Relaxed surfaces of PtNi2Co3 (C2)

Miller indices refer to the conventional cell with roughly a = 4.4 Å, b = 7.6 Å, c = 8.2 Å, beta = 89.5°. A slab's termination, or an adsorbate's site, needn't be the most stable one. Unless it was free, the lattice is the bulk crystal's, which may come from another functional.

A (001) slab (12 Co, 8 Ni and 4 Pt atoms, net moment 30.4 μB), relaxed in r2SCAN:
24
Lattice="4.394 0 0 -2.1536 3.8301 0 0 0 28.544" pbc="T T F"
Pt 1.837 3.168 7.101
Co 1.801 0.626 7.223
Ni -0.372 1.886 7.162
Co 0.363 0.594 9.179
Co 2.573 1.834 9.179
Ni 0.366 3.106 9.159
Co 1.861 0.601 11.121
Ni -0.342 1.915 11.138
Co 1.85 3.135 11.117
Co 2.528 1.858 13.148
Pt 0.324 0.599 13.182
Ni 0.345 3.134 13.191
Co 1.758 0.54 15.396
Ni -0.425 1.818 15.353
Pt 1.775 3.079 15.362
Co 0.312 0.506 17.427
Co 2.526 1.739 17.423
Ni 0.301 3.015 17.406
Co 1.8 0.513 19.365
Ni -0.39 1.813 19.386
Co 1.798 3.048 19.365
Co 2.475 1.778 21.321
Pt 0.277 0.501 21.443
Ni 0.312 3.055 21.382
